Relaxed structures: amorphous SiO2/HfO2 with an oxide layer of 75% Mg and 25% Po

Each slab has the added oxide between SiO2 below and HfO2 above. Learned potentials melted, quenched and relaxed it. DFT then relaxed only its middle, for up to 12 steps.

A slab (Hf24Mg6O106Po2Si24), relaxed in r2SCAN:
162
Lattice="10.5 0 0 0 10.5 0 0 0 29" pbc="T T F"
O 0.076 7.246 5.471
O 2.615 6.814 5.647
O 7.717 6.801 6.001
O 5.443 2.107 6.138
O 3.907 4.44 6.052
O 1.752 9.341 6.113
O 6.523 4.466 6.189
Si 1.427 7.761 6.223
O 3.986 0.092 6.298
O 5.176 6.732 6.29
Si 9.23 7.217 6.4
Si 3.738 6.014 6.48
O 6.92 10.473 6.483
Si 5.208 3.607 6.615
O 9.103 8.836 6.586
Si 5.449 0.635 6.817
Si 6.545 5.991 6.756
Si 2.524 10.424 7.045
O 1.488 1.186 7.271
Si 8.323 10.082 7.254
O 9.539 5.99 7.445
O 9.348 0.839 7.456
O 10.342 3.313 7.485
O 1.266 7.563 7.84
Si 0.108 1.765 7.965
O 3.376 6.123 8.065
O 5.057 3.62 8.231
Si 10.142 4.735 8.265
O 5.37 0.556 8.437
O 6.45 5.825 8.407
O 2.964 9.984 8.564
O 7.96 9.428 8.681
Si 2.001 6.512 8.836
O 1.083 5.178 8.876
Si 5.653 4.68 9.294
Si 4.172 0.146 9.442
O 0.164 1.83 9.516
O 9.321 4.518 9.653
O 6.653 3.622 10.162
O 2.343 7.277 10.221
Si 7.958 10.062 10.202
O 6.976 0.885 10.289
O 3.459 1.326 10.32
O 4.641 5.128 10.449
O 4.749 9.496 10.433
O 9.442 0.06 10.726
O 9.918 8.016 10.895
Po 1.129 9.221 10.948
Si 10.1 1.707 11.043
Si 7.044 2.326 11.053
O 7.236 8.953 11.133
Si 9.894 4.518 11.18
Mg 3.836 6.637 11.325
O 8.597 2.265 11.503
O 0.985 0.922 11.64
O 0.272 3.209 11.556
O 0.409 5.749 11.582
Si 5.733 9.163 11.713
Si 2.641 1.289 11.773
Mg 4.572 3.964 12.165
O 8.617 4.743 12.153
Si 10.365 7.151 12.218
O 5.897 2.351 12.293
O 5.177 7.748 12.289
O 2.927 10.304 12.349
O 2.934 2.753 12.43
O 1.097 8.18 12.683
O 5.802 10.278 12.856
O 4.068 5.657 13.088
O 9.367 6.828 13.441
Si 5.764 1.215 13.653
Si 9.047 5.177 13.667
Si 4.656 7.029 13.84
Hf 1.585 3.464 13.987
O 10.456 4.56 14.106
O 0.98 1.692 14.229
O 3.557 8.033 14.338
Mg 3.207 9.888 14.263
O 4.33 1.192 14.405
O 6.975 1.558 14.56
O 7.796 5.009 14.632
O 5.902 6.857 14.806
O 2.55 3.655 15.631
Po 7.716 6.688 15.89
O 2.231 10.333 15.905
Hf 0.431 0.991 16.037
O 9.301 10.466 16.012
Mg 8.025 1.491 16.099
Mg 3.503 1.701 16.167
O 9.684 2.722 16.346
O 9.097 5.469 16.938
O 1.615 2.044 17.416
Si 9.419 3.903 17.513
O 6.652 6.036 17.461
O 4.206 0.357 17.646
O 4.294 2.909 17.576
O 7.485 8.46 17.59
O 7.666 3.453 17.738
O 4.19 8.351 17.749
O 7.285 0.653 17.762
O 4.001 5.401 17.761
Hf 2.488 9.578 17.841
Hf 2.429 4.01 17.888
O 0.516 4.65 17.939
Mg 9.142 9.632 17.943
O 0.54 10.345 17.927
Hf 5.779 4.246 18.127
Hf 5.843 9.501 18.197
O 1.95 7.784 18.673
O 9.63 2.806 18.907
O 9.497 7.863 18.954
Hf 3.979 6.842 19.148
Hf 0.699 1.452 19.245
Hf 0.408 6.427 19.213
Hf 7.629 6.941 19.206
Hf 4.17 1.639 19.295
Hf 7.754 1.835 19.276
O 5.892 2.783 19.548
O 2.463 0.164 19.639
O 2.442 2.799 19.55
O 5.874 7.998 19.562
O 9.273 0.399 19.712
O 2.321 5.492 19.676
O 5.789 5.47 19.71
O 9.141 5.486 19.748
O 5.729 0.221 19.78
O 0.566 6.656 21.348
O 4.049 6.657 21.349
O 7.56 6.651 21.346
O 0.563 1.409 21.367
O 4.054 1.409 21.366
O 7.56 1.404 21.364
O 0.564 9.381 21.549
O 4.06 9.381 21.549
O 7.561 9.377 21.543
O 0.561 4.127 21.559
O 4.061 4.128 21.56
O 7.561 4.122 21.55
Hf 2.312 0 21.847
Hf 2.311 5.244 21.838
Hf 5.812 5.239 21.833
Hf 9.311 5.238 21.833
Hf 5.812 10.495 21.842
Hf 9.313 10.494 21.842
Hf 7.561 2.655 22.95
Hf 0.563 7.904 22.934
Hf 4.06 7.906 22.935
Hf 7.562 7.903 22.929
Hf 0.561 2.657 22.954
Hf 4.061 2.658 22.953
O 2.31 1.362 23.329
O 5.812 1.359 23.319
O 9.311 1.357 23.322
O 2.31 6.612 23.313
O 5.81 6.61 23.3
O 9.313 6.607 23.301
O 2.311 3.807 23.372
O 5.814 3.804 23.372
O 9.308 3.802 23.371
O 9.31 9.047 23.359
O 2.312 9.054 23.366
O 5.813 9.05 23.361

A slab (Hf24Mg6O106Po2Si24), relaxed in r2SCAN:
162
Lattice="10.5 0 0 0 10.5 0 0 0 28" pbc="T T F"
O 3.287 2.171 5.138
O 3.533 9.895 5.082
O 1.272 0.677 5.171
O 3.229 7.18 5.431
O 9.991 2.781 5.525
O 2.45 4.68 5.649
Si 2.821 0.724 5.685
O 5.011 3.895 5.826
O 9.232 0.253 5.874
Si 0.002 1.269 5.932
O 7.404 2.807 5.981
Si 3.462 3.5 6.045
Si 3.416 8.642 6.113
Si 2.376 6.126 6.343
Si 8.826 3.444 6.453
O 0.836 6.633 6.505
O 8.62 5.064 6.552
Si 6.089 3.212 6.829
O 1.993 8.897 6.909
O 4.726 8.61 7.046
O 7.237 9.408 7
O 6.768 6.92 7.245
Si 8.752 9.887 7.174
O 3.221 0.674 7.291
O 9.786 8.64 7.346
Si 0.744 7.982 7.435
O 0.48 1.343 7.492
O 3.233 3.182 7.644
O 5.498 1.942 7.651
Si 7.53 5.58 7.668
Si 6.188 8.374 7.663
O 6.457 4.384 7.88
O 3.021 6.167 7.858
O 9.069 2.975 7.995
Si 3.953 1.817 8.193
O 8.807 0.345 8.493
Si 9.789 1.639 8.552
O 8.373 5.877 9.026
O 1.031 7.508 8.964
Si 2.395 6.665 9.252
O 5.996 8.425 9.287
O 3.837 1.78 9.772
O 3.453 7.693 9.856
O 10.339 1.779 10.079
O 2.114 5.393 10.199
Si 4.785 8.414 10.377
Si 8.568 5.764 10.624
O 4.418 9.959 10.654
O 1.913 0.421 10.899
Si 3.472 0.694 10.895
O 10.132 5.539 11.039
O 9.956 9.841 11.047
O 7.74 4.459 11.118
Si 0.288 0.648 11.214
O 7.967 7.059 11.376
Si 1.153 5.266 11.501
O 5.05 7.747 11.804
Mg 8.955 8.603 11.939
O 5.931 2.877 12.056
O 3.81 1.416 12.371
O 1.44 4.019 12.425
O 1.712 6.569 12.404
Si 6.962 4.064 12.46
O 0.423 1.192 12.759
Mg 6.591 7.212 12.795
O 6.192 0.364 12.856
Mg 2.017 2.281 12.853
Si 5.333 1.739 13.021
O 6.139 5.315 13.094
Mg 3.667 7.231 13.11
O 9.975 7.65 13.224
O 7.974 3.534 13.602
Si 1.002 7.436 13.581
O 7.662 8.785 13.674
O 2.223 8.507 13.857
O 8.599 0.76 13.969
Si 7.297 10.375 13.959
O 3.418 5.513 14.216
O 5.283 2.246 14.541
O 5.236 7.393 14.472
O 1.877 2.31 14.787
Hf 10.383 1.027 14.893
Si 8.623 4.044 15.002
O 8.736 5.663 14.954
O 0.814 6.907 15.146
O 10.354 9.405 15.134
O 10.034 3.252 15.168
Po 5.151 5.346 15.194
Hf 9.12 7.615 15.245
Po 1.753 4.238 15.298
O 6.408 10.447 15.372
Hf 1.679 8.802 15.898
Hf 5.646 8.709 15.985
O 7.511 3.647 16.192
O 3.768 3.839 16.178
O 7.289 7.679 16.236
O 1.679 0.276 16.313
O 3.66 8.649 16.367
O 9.291 0.954 16.526
Hf 5.767 1.939 16.56
O 4.614 6.203 17.151
O 9.555 7.71 17.241
O 4.214 1.068 17.379
O 1.765 4.47 17.477
O 9.584 4.646 17.741
O 1.694 7.845 17.76
O 6.874 0.94 17.886
O 5.684 3.568 17.968
Hf 2.177 0.842 18.147
O 5.623 8.724 18.09
Hf 7.663 4.288 18.197
Hf 3.8 4.355 18.2
Mg 7.49 7.849 18.224
Hf 3.722 7.786 18.292
Hf 9.019 0.815 18.377
O 0.414 2.027 18.382
O 0.456 10.118 18.611
Mg 5.264 0.139 18.842
Hf 0.419 3.879 18.826
Hf 10.496 8.284 18.788
O 2.868 2.678 19.049
O 8.4 2.677 19.12
O 3.089 6.027 19.143
O 7.736 6.077 19.061
O 8.483 9.398 19.065
O 3.18 9.708 19.05
O 4.38 0.816 20.676
O 9.632 0.807 20.691
O 4.381 4.314 20.677
O 9.634 4.308 20.693
O 4.382 7.815 20.673
O 9.633 7.81 20.694
O 1.853 0.81 20.872
O 7.106 0.82 20.883
O 1.856 4.314 20.875
O 7.107 4.316 20.882
O 1.853 7.813 20.87
O 7.109 7.818 20.882
Hf 2.973 2.563 21.158
Hf 8.224 2.566 21.177
Hf 2.972 6.065 21.157
Hf 8.224 6.066 21.178
Hf 2.972 9.563 21.155
Hf 8.224 9.569 21.176
Hf 0.391 0.809 22.271
Hf 5.632 0.819 22.265
Hf 0.393 4.31 22.272
Hf 5.634 4.317 22.265
Hf 0.392 7.811 22.272
Hf 5.634 7.818 22.262
O 4.343 2.57 22.633
O 9.601 2.56 22.646
O 4.341 6.07 22.632
O 4.341 9.568 22.629
O 9.597 9.567 22.649
O 1.543 2.56 22.69
O 6.784 2.57 22.7
O 1.539 6.064 22.69
O 6.781 6.068 22.695
O 9.596 6.059 22.651
O 1.54 9.558 22.69
O 6.781 9.569 22.696

A slab (Hf24Mg6O106Po2Si24), relaxed in r2SCAN:
162
Lattice="10.5 0 0 0 10.5 0 0 0 28" pbc="T T F"
O 6.418 1.572 5.255
O 6.151 4.342 5.281
O 4.098 6.416 5.257
O 1.29 6.825 5.301
O 8.534 3.008 5.428
O 9.166 7.465 5.401
O 7.341 9.453 5.562
O 0.769 2.7 5.827
Si 6.956 3.012 5.825
O 6.619 6.899 5.833
O 4.811 10.078 5.821
O 10.021 4.987 5.89
Si 5.498 5.743 5.889
Si 6.309 0.128 6.015
Si 10.364 6.546 6.031
Si 2.75 7.057 5.996
Si 7.791 7.989 6.115
Si 9.867 3.431 6.236
O 2.774 8.665 6.226
O 2.642 0.963 6.285
Si 3.431 10.082 6.649
Si 2.055 2.389 6.784
O 3.116 3.634 6.804
O 5.06 5.32 7.395
O 2.64 6.227 7.389
O 6.863 2.955 7.458
O 6.517 0.387 7.6
O 10.346 6.828 7.642
Si 3.524 4.917 7.748
O 8.091 8.083 7.723
O 9.66 3.035 7.811
O 1.585 2.335 8.342
O 3.594 10.123 8.256
Si 6.589 1.735 8.485
Si 9.029 7.041 8.562
O 8.13 5.674 8.736
Si 0.126 2.51 9.014
O 5.161 2.082 9.198
O 3.633 4.319 9.25
O 7.726 1.739 9.605
O 10.441 1.076 9.763
Si 3.417 9.726 9.8
Si 4.813 3.47 9.998
O 6.195 4.316 9.957
O 9.364 7.66 10.018
Si 7.315 5.423 10.126
O 10.437 3.563 10.248
O 2.806 8.274 10.215
O 2.423 0.333 10.4
O 4.88 9.877 10.465
O 6.652 6.849 10.551
O 8.336 10.036 10.77
Si 0.907 0.423 10.922
Si 7.872 1.029 11.034
O 2.494 5.775 11.194
Si 9.321 8.804 11.187
O 0.298 9.463 11.219
O 8.367 4.822 11.283
O 4.454 3.17 11.534
Si 9.462 3.606 11.547
Si 2.861 7.291 11.53
O 6.464 0.963 11.874
O 8.802 2.086 11.872
O 4.415 7.323 12.007
Si 6.024 7.343 11.978
Si 5.406 10.161 11.962
O 1.046 1.27 12.281
O 6.301 8.898 12.393
O 8.827 8.273 12.602
Po 2.751 4.278 12.7
O 1.88 7.727 12.777
O 4.315 0.217 12.979
O 10.091 3.911 12.973
O 6.741 6.374 13.022
Mg 5.238 2.082 13.187
Mg 8.832 5.644 13.409
Mg 2.582 0.961 13.539
Mg 10.198 1.709 13.626
O 4.341 5.067 13.708
O 3.496 2.622 13.948
Si 1.226 6.956 14.094
O 1.719 5.408 14.152
O 10.091 6.983 14.265
O 9.458 0.043 14.486
O 7.685 4.449 14.476
Hf 8.671 8.758 14.632
Hf 5.95 5.629 14.771
O 1.3 1.473 14.95
O 6.409 1.659 14.873
O 1.75 7.765 15.396
O 6.896 9.445 15.43
O 7.32 7.009 15.486
Mg 3.801 3.39 15.658
Hf 7.326 3.136 15.885
O 5.617 4.024 15.988
Hf 5.896 0.419 16.48
O 4.905 6.398 16.492
Po 0.468 0.66 16.564
O 9.678 2.455 16.626
O 9.597 8.755 16.631
O 4.255 1.713 16.658
O 4.594 9.279 16.761
Hf 6.232 7.928 16.918
O 10.464 5.709 17.065
Hf 0.848 7.58 17.128
O 2.793 4.227 17.218
Mg 0.798 3.859 17.273
O 7.117 1.709 17.483
O 7.866 4.16 17.704
O 1.695 9.491 17.66
O 1.573 1.96 17.815
O 6.925 9.67 17.946
Hf 3.939 5.684 18.155
O 2.472 7.076 18.203
O 7.652 7.208 18.226
Hf 3.508 2.263 18.383
Hf 8.967 5.677 18.4
Hf 3.505 9.066 18.413
Hf 8.724 2.343 18.477
Hf 8.699 9.066 18.474
O 9.594 0.456 18.789
O 4.348 0.429 18.93
O 4.898 7.506 18.87
O 4.669 3.908 18.951
O 10.075 3.889 18.978
O 10.097 7.509 18.956
O 3.523 2.182 20.567
O 8.773 2.182 20.57
O 3.523 5.684 20.567
O 8.773 5.683 20.569
O 3.523 9.182 20.567
O 8.773 9.18 20.569
O 0.8 2.179 20.769
O 6.052 2.181 20.765
O 0.801 5.679 20.768
O 6.052 5.68 20.764
O 0.801 9.179 20.766
O 6.051 9.181 20.764
Hf 4.939 7.431 21.049
Hf 4.94 0.432 21.051
Hf 10.19 0.427 21.054
Hf 4.94 3.932 21.05
Hf 10.188 3.928 21.055
Hf 10.188 7.428 21.055
Hf 2.276 2.179 22.154
Hf 7.525 2.18 22.155
Hf 2.276 5.678 22.154
Hf 7.526 5.68 22.155
Hf 2.277 9.177 22.153
Hf 7.524 9.18 22.154
O 3.573 0.43 22.524
O 8.822 0.429 22.527
O 3.571 3.931 22.522
O 8.821 3.932 22.528
O 3.573 7.431 22.525
O 8.822 7.431 22.529
O 1.131 0.427 22.58
O 6.38 0.431 22.576
O 1.131 3.929 22.582
O 6.38 3.932 22.578
O 1.132 7.428 22.579
O 6.381 7.431 22.576

A slab (Hf24Mg6O106Po2Si24), relaxed in r2SCAN:
162
Lattice="10.5 0 0 0 10.5 0 0 0 28" pbc="T T F"
O 2.559 4.74 5.037
O 5.259 4.156 5.107
O 4.433 6.752 5.051
O 10.474 4.151 5.374
Si 4.066 5.213 5.485
O 2.59 8.597 5.484
O 5.133 9.379 5.547
O 5.955 1.586 5.592
O 7.864 3.404 5.785
O 10.284 9.016 5.762
Si 4.122 8.143 5.89
Si 6.244 3.152 5.971
Si 1.242 4.993 5.989
O 0.971 6.608 6.02
O 7.634 10.082 6.048
Si 6.064 0.06 6.205
Si 1.165 8.214 6.191
Si 9.262 3.897 6.449
Si 8.955 9.348 6.688
O 3.843 5.244 7.084
O 9.126 5.378 7.091
O 8.441 7.936 7.261
O 5.896 3.523 7.517
O 1.379 4.453 7.541
O 4.256 7.725 7.488
O 5.434 0.229 7.705
O 9.848 2.943 7.664
O 1.408 8.662 7.725
O 6.817 6.023 7.865
Si 8.358 6.497 7.941
O 9.446 10.3 7.902
Si 3.867 6.323 8.278
Si 9.317 1.274 8.571
Si 0.545 3.571 8.638
Si 6.134 4.733 8.579
O 7.706 1.489 8.662
Si 6.401 0.511 9.036
O 2.559 6.734 9.118
Si 1.86 8.199 9.183
O 4.859 5.478 9.275
O 0.012 1.72 9.469
O 8.738 6.495 9.5
O 1.897 3.368 9.586
O 7.295 4.236 9.61
O 7.102 9.657 9.632
O 10.024 4.349 9.698
O 2.834 9.357 9.753
O 0.569 8.094 10.133
O 5.506 1.164 10.205
Si 8.638 5.008 10.189
O 2.829 1.31 10.928
Si 2.413 2.889 11.026
Si 2.812 10.223 11.117
Si 7.641 9.376 11.174
O 9.264 9.649 11.298
O 3.662 3.823 11.504
Si 0.163 8.836 11.502
Si 5.4 0.659 11.784
O 8.339 5.152 11.753
O 7.189 7.984 11.766
O 4.3 9.866 11.784
O 1.463 9.762 11.937
O 6.908 0.061 12.069
O 1.251 2.959 12.205
O 4.182 6.419 12.219
Mg 5.341 7.914 12.405
Si 4.216 4.897 12.626
O 10.428 7.68 12.622
O 4.989 1.714 12.86
O 5.853 4.525 13.023
Si 7.516 4.808 13.107
O 8.023 3.377 13.673
Mg 6.302 2.498 13.923
O 3.21 4.608 13.943
Po 1.681 2.961 14.182
Po 9.127 7.935 14.165
O 5.616 8.425 14.221
O 8.04 5.822 14.272
O 0.574 4.545 14.534
O 10.088 9.732 14.618
Mg 1.891 6.024 14.815
Mg 8.899 0.774 14.96
O 3.359 9.836 15.05
Mg 9.188 4.101 15.12
O 10.411 2.047 15.159
O 0.091 7.073 15.242
Si 4.379 8.611 15.176
O 7.081 1.424 15.293
O 3.383 7.257 15.308
Mg 1.477 9.648 15.425
O 5.072 8.437 16.779
O 1.815 3.052 16.944
O 5.114 3.068 16.929
O 8.732 3.151 16.897
O 8.618 8.287 16.899
O 1.66 0.525 16.994
O 8.828 0.569 17.036
O 1.718 5.814 16.995
O 1.599 8.366 17.041
O 8.648 5.799 17.057
O 5.124 0.603 17.166
Hf 6.875 1.815 17.202
O 5.204 5.913 17.152
Hf 10.49 1.897 17.286
Hf 10.386 7.119 17.341
Hf 3.472 1.856 17.443
Hf 6.941 7.043 17.362
Hf 3.388 7.087 17.381
Hf 1.713 4.447 18.538
Hf 5.2 4.421 18.533
Hf 8.688 4.419 18.55
Hf 8.659 9.71 18.516
Hf 1.628 9.712 18.596
Hf 5.157 9.706 18.56
O 6.938 3.331 18.707
O 10.474 3.321 18.744
O 6.857 8.523 18.707
O 3.44 8.563 18.788
O 10.354 8.566 18.801
O 3.46 3.277 18.865
O 6.976 0.549 18.955
O 3.367 0.582 19.03
O 10.469 0.596 19.002
O 3.396 5.792 19.008
O 10.469 5.829 18.974
O 6.975 5.851 19.011
O 1.684 4.678 20.68
O 5.185 4.678 20.68
O 8.687 4.678 20.678
O 1.686 9.927 20.681
O 5.184 9.928 20.681
O 8.687 9.927 20.682
O 1.685 1.952 20.873
O 5.185 1.953 20.875
O 8.683 1.953 20.873
O 1.684 7.205 20.871
O 5.185 7.204 20.875
O 8.685 7.204 20.873
Hf 3.434 0.838 21.164
Hf 6.934 0.838 21.164
Hf 10.433 0.838 21.163
Hf 3.434 6.089 21.162
Hf 6.934 6.089 21.162
Hf 10.434 6.088 21.162
Hf 1.685 3.424 22.262
Hf 5.185 3.425 22.263
Hf 8.685 3.425 22.263
Hf 1.685 8.674 22.264
Hf 5.186 8.674 22.265
Hf 8.686 8.674 22.265
O 3.434 4.718 22.636
O 6.937 4.718 22.636
O 10.434 4.719 22.636
O 3.435 9.968 22.639
O 6.935 9.967 22.638
O 10.436 9.969 22.638
O 3.435 2.277 22.689
O 6.934 2.276 22.691
O 10.434 2.277 22.686
O 3.434 7.526 22.688
O 6.935 7.526 22.69
O 10.435 7.526 22.688

A slab (Hf24Mg6O106Po2Si24), relaxed in r2SCAN:
162
Lattice="10.5 0 0 0 10.5 0 0 0 28" pbc="T T F"
O 8.712 0.802 5.078
O 3.571 0.845 5.245
O 0.924 1.578 5.192
O 3.072 6.178 5.234
O 9.361 3.34 5.32
O 2.744 3.464 5.333
O 8.337 8.736 5.519
O 6.132 10.405 5.476
O 0.664 5.128 5.641
Si 9.87 1.815 5.657
O 8.807 6.131 5.729
O 4.128 8.732 5.704
Si 2.43 1.911 5.762
Si 7.721 10.218 5.821
Si 2.249 4.91 5.882
Si 4.583 10.281 6.003
Si 9.651 4.77 6.063
Si 3.612 7.319 6.29
Si 8.448 7.494 6.559
O 4.711 6.505 7.168
O 9.931 1.533 7.261
O 7.008 7.413 7.253
O 2.352 7.602 7.299
O 2.51 1.845 7.389
O 7.852 10.403 7.434
O 2.392 4.998 7.507
O 4.439 0.126 7.606
O 9.295 4.494 7.636
O 9.434 7.773 7.837
O 7.606 2.42 7.93
O 6.715 4.896 8.018
Si 6.062 6.389 8.028
Si 8.604 1.15 8.115
Si 2.115 6.365 8.338
Si 3.667 1.329 8.407
Si 7.96 3.932 8.388
O 4.771 2.489 8.783
O 0.758 6.613 9.103
Si 9.862 7.363 9.324
O 3.235 6.466 9.476
O 9.115 0.767 9.578
O 6.025 6.878 9.591
O 3.037 0.601 9.745
O 8.25 3.896 9.985
O 9.952 8.742 10.119
Si 4.527 3.287 10.25
O 2.942 3.692 10.242
O 9.078 6.304 10.258
O 0.317 4.2 10.356
O 5.305 4.658 10.624
O 2.354 8.617 10.72
Si 9.756 10.247 10.66
Si 9.345 4.774 10.818
Si 2.869 7.096 10.921
Si 2.343 10.242 10.941
Si 5.572 6.223 11.012
O 0.777 0.208 11.075
Si 1.723 4.28 11.144
O 4.996 2.232 11.393
O 1.891 5.914 11.553
O 4.296 7.034 11.634
O 8.758 10.238 11.889
O 6.576 6.403 12.275
O 2.99 0.009 12.432
O 9.246 4.698 12.404
O 1.717 3.44 12.486
Si 5.515 2.161 12.937
O 6.067 0.634 13.285
O 6.608 3.269 13.354
Po 0.245 6.752 13.477
Hf 8.146 0.085 13.734
O 1.866 7.947 13.707
Mg 4.478 9.977 13.748
Mg 8.481 3.546 13.769
Si 6.486 7.059 13.796
O 4.273 2.573 13.926
O 7.889 7.839 13.973
Po 1.404 10.402 14.022
O 8.924 1.713 14.12
O 3.765 5.36 14.209
O 5.197 8.099 14.156
Hf 2.564 3.792 14.256
O 9.852 9.223 14.258
Mg 5.389 4.24 14.604
O 1.08 5.226 14.578
Mg 3.585 7.344 14.826
O 1.601 1.873 14.898
O 6.504 5.769 14.877
O 2.957 9.88 15.124
O 9.828 6.789 15.283
Si 8.854 8.267 15.375
O 7.784 9.761 15.602
O 2.431 3.92 16.422
O 5.15 3.939 16.542
O 2.235 7.326 16.523
O 7.726 7.381 16.519
O 7.611 3.862 16.569
O 0.422 0.376 16.735
O 5.448 0.352 16.716
O 5.016 7.445 16.659
O 9.795 8.63 16.734
O 10.389 3.859 16.788
Hf 1.207 5.599 16.783
Hf 1.143 2.235 16.89
Mg 6.389 2.222 17.046
Hf 6.574 5.593 16.95
Hf 6.393 9.052 16.968
Mg 1.206 9.035 17.131
O 8.086 1.767 17.934
O 2.792 1.961 17.987
Hf 8.923 3.666 18.115
Hf 3.896 3.881 18.097
Hf 9.365 0.181 18.158
Hf 4.07 0.373 18.239
Hf 3.697 7.399 18.177
O 2.831 9.299 18.151
O 2.699 5.558 18.291
Hf 9.057 7.449 18.259
O 8.015 5.602 18.373
O 0.082 6.039 18.416
O 7.856 9.265 18.386
O 5.239 5.606 18.585
O 10.473 2.1 18.681
O 5.223 2.213 18.682
O 5.239 9.081 18.702
O 0.059 9.095 18.826
O 4.081 0.399 20.317
O 9.334 0.394 20.315
O 4.082 3.887 20.308
O 9.336 3.905 20.307
O 4.087 7.376 20.314
O 9.339 7.405 20.306
O 1.36 0.396 20.522
O 6.606 0.397 20.511
O 1.359 3.898 20.509
O 6.611 3.896 20.495
O 1.366 7.399 20.506
O 6.612 7.393 20.497
Hf 0.247 2.148 20.8
Hf 5.49 2.148 20.797
Hf 5.491 5.643 20.791
Hf 0.246 5.651 20.793
Hf 0.247 9.146 20.805
Hf 5.498 9.142 20.795
Hf 2.831 0.394 21.905
Hf 8.078 0.398 21.896
Hf 2.831 3.894 21.896
Hf 8.075 3.9 21.888
Hf 2.83 7.39 21.898
Hf 8.08 7.396 21.888
O 1.68 2.149 22.33
O 4.121 2.147 22.274
O 6.928 2.153 22.321
O 9.367 2.154 22.262
O 1.677 5.649 22.326
O 4.12 5.634 22.268
O 6.926 5.647 22.317
O 9.367 5.655 22.258
O 1.682 9.14 22.335
O 4.122 9.138 22.262
O 6.931 9.144 22.319
O 9.37 9.147 22.271

A slab (Hf24Mg6O106Po2Si24), relaxed in r2SCAN:
162
Lattice="10.5 0 0 0 10.5 0 0 0 28" pbc="T T F"
O 4.519 5.859 5.006
O 6.736 7.377 5.145
O 4.384 8.617 5.108
O 4.951 3.143 5.341
O 5.227 0.574 5.543
O 8.844 5.83 5.484
Si 5.155 7.275 5.529
O 8.979 3.137 5.682
O 2.621 10.382 5.795
O 0.638 4.596 5.94
Si 4.517 4.554 5.997
Si 4.161 9.939 6.015
Si 8.043 7.101 6.08
O 9.036 8.365 6.142
O 8.569 0.456 6.189
Si 9.541 4.578 6.199
O 1.422 2.11 6.25
Si 5.426 1.963 6.358
Si 8.461 1.982 6.704
O 3.075 4.313 6.691
Si 1.598 0.597 6.831
Si 1.624 3.633 6.804
O 6.899 2.22 6.923
Si 9.264 9.726 6.979
O 0.322 10.137 7.023
O 5.689 4.797 7.104
O 5.017 7.252 7.156
O 7.51 6.721 7.578
O 4.508 1.939 7.712
O 4.37 9.854 7.654
O 9.303 4.631 7.833
Si 6.006 6.187 7.877
O 9.339 2.092 8.086
O 2.257 0.732 8.309
O 1.1 3.578 8.357
O 8.564 9.489 8.446
Si 3.866 0.668 8.495
Si 10.008 3.449 8.718
O 5.744 5.85 9.42
O 4.503 0.827 9.998
Si 8.209 9.29 9.994
O 9.732 3.711 10.238
O 8.283 7.705 10.405
O 6.726 9.861 10.363
Po 6.232 4.039 10.517
O 9.348 10.127 10.762
O 1.542 9.653 11.046
Si 5.354 10.358 11.063
O 4.246 9.184 11.273
Mg 10.47 4.877 11.497
O 6.825 5.676 11.638
O 1.549 5.912 11.647
Si 8.009 6.841 11.74
Si 0.142 10.178 11.699
O 7.435 2.882 11.805
O 4.831 3.827 11.96
Si 2.84 9.493 12.041
O 0.345 1.222 12.122
O 9.216 6.054 12.414
O 5.537 0.611 12.491
Mg 3.877 2.078 12.779
O 7.286 7.906 12.778
Si 2.05 6.643 12.932
O 2.624 8.152 12.909
O 10.286 9.134 12.911
O 2.857 0.301 12.999
O 9.731 3.259 13.182
Si 8.069 2.948 13.27
O 2.026 3.052 13.336
Si 0.594 2.241 13.366
Po 5.637 5.392 13.696
O 3.147 5.774 13.784
O 0.813 6.822 14.05
O 7.476 4.298 14.095
O 7.836 1.654 14.222
Si 0.022 8.249 14.24
Si 7.525 7.92 14.387
O 4.952 2.214 14.596
Mg 9.434 5.46 14.614
Hf 5.867 0.371 14.685
O 0.533 1.393 14.724
O 9.085 7.54 14.658
Mg 2.156 0.115 14.937
O 6.613 6.721 14.982
O 7.26 9.355 15.033
Hf 2.361 4.442 15.115
O 0.422 4.222 15.229
O 4.199 9.946 15.247
O 0.684 9.202 15.318
O 4.669 4.637 15.365
Mg 9.29 1.478 15.557
Si 4.714 3.103 15.95
O 3.141 2.868 16.323
O 6.205 0.562 16.687
O 9.136 5.452 16.8
O 1.996 5.335 16.858
O 2.183 0.232 16.971
O 9.257 0.179 16.982
O 9.201 2.814 17.035
O 5.875 3.105 17.043
O 2.294 8.139 17.135
O 9.202 8.237 17.179
O 5.731 8.34 17.175
Hf 3.921 9.364 17.248
Hf 0.221 4.326 17.314
Hf 7.513 9.469 17.406
Mg 7.615 4.097 17.474
Hf 0.506 9.41 17.455
O 4.082 5.737 18.443
O 4.178 0.367 18.543
O 7.286 5.724 18.494
Hf 2.309 6.666 18.535
Hf 9.099 6.78 18.533
Hf 9.25 1.499 18.628
Hf 2.396 1.581 18.588
Hf 5.815 1.678 18.598
Hf 5.649 6.866 18.638
O 0.708 2.929 18.807
O 0.362 5.681 18.783
O 0.522 0.412 18.857
O 7.5 0.368 18.863
O 0.516 8.162 19.036
O 4 2.769 19.085
O 7.541 2.886 19.079
O 3.951 8.204 19.067
O 7.509 8.203 19.063
O 2.271 1.743 20.708
O 5.763 1.741 20.709
O 9.258 1.74 20.71
O 2.268 6.999 20.683
O 5.761 6.994 20.687
O 9.259 6.995 20.684
O 2.268 4.269 20.893
O 5.763 4.267 20.903
O 9.264 4.266 20.899
O 2.27 9.526 20.881
O 5.773 9.524 20.884
O 9.268 9.524 20.882
Hf 0.516 3.155 21.191
Hf 4.015 3.151 21.195
Hf 7.513 3.153 21.196
Hf 0.518 8.409 21.162
Hf 4.019 8.407 21.163
Hf 7.518 8.406 21.166
Hf 2.271 0.485 22.285
Hf 5.77 0.485 22.288
Hf 9.268 0.485 22.287
Hf 2.267 5.747 22.272
Hf 5.763 5.747 22.279
Hf 9.265 5.747 22.274
O 0.515 7.039 22.633
O 4.013 7.039 22.64
O 7.513 7.039 22.642
O 0.517 1.78 22.66
O 4.017 1.779 22.67
O 7.513 1.781 22.671
O 0.517 4.599 22.708
O 4.012 4.597 22.715
O 7.515 4.6 22.714
O 0.52 9.837 22.7
O 4.021 9.835 22.7
O 7.522 9.836 22.705
